Relaxed crystal structures

CrF2 (P42/mmc), relaxed in r2SCAN+U:
{"group": "P4_2/mmc", "cell": {"a": 10.557, "c": 5.525}, "sites": [["Cr", "4j", 0.1306, 0, 0], ["F", "8n", 0.1292, 0.1292, 0.25]]}

Cr3F7 (P-1), relaxed in r2SCAN+U:
{"group": "P-1", "cell": {"a": 6.538, "b": 5.133, "c": 5.413, "alpha": 110.84, "beta": 93.43, "gamma": 51.13}, "sites": [["Cr", "2i", 0.8779, 0.2889, 0.2924], ["Cr", "1d", 0.5, 0, 0], ["F", "2i", 0.215, 0.2241, 0.2964], ["F", "2i", 0.577, 0.2929, 0.2327], ["F", "2i", 0.7474, 0.6188, 0.1145], ["F", "1b", 0, 0, 0.5]]}

Cr3F7 (P-1), relaxed in r2SCAN+U:
{"group": "P-1", "cell": {"a": 9.071, "b": 9.093, "c": 5.799, "alpha": 66.79, "beta": 83.76, "gamma": 47.15}, "sites": [["Cr", "2i", 0.1427, 0.9849, 0.2753], ["Cr", "2i", 0.9584, 0.808, 0.2755], ["Cr", "1d", 0.5, 0, 0], ["Cr", "1c", 0, 0.5, 0], ["F", "2i", 0.8746, 0.0692, 0.297], ["F", "2i", 0.2228, 0.72, 0.2979], ["F", "2i", 0.0309, 0.2657, 0.2718], ["F", "2i", 0.0659, 0.5442, 0.2512], ["F", "2i", 0.409, 0.8862, 0.2561], ["F", "2i", 0.6836, 0.9217, 0.2602], ["F", "2i", 0.2849, 0.2879, -0.0026]]}

Cr3F7 (C2/m), relaxed in r2SCAN+U:
{"group": "C2/m", "cell": {"a": 13.124, "b": 7.554, "c": 5.907, "beta": 61.61}, "sites": [["Cr", "8j", 0.9433, 0.2497, 0.2764], ["Cr", "4e", 0.25, 0.25, 0], ["F", "8j", 0.095, 0.2827, 0.2764], ["F", "8j", 0.8043, 0.2078, 0.2406], ["F", "4i", 0.4197, 0, 0.2765], ["F", "4i", 0.9662, 0, 0.2873], ["F", "4i", 0.7604, 0, 0.9233]]}
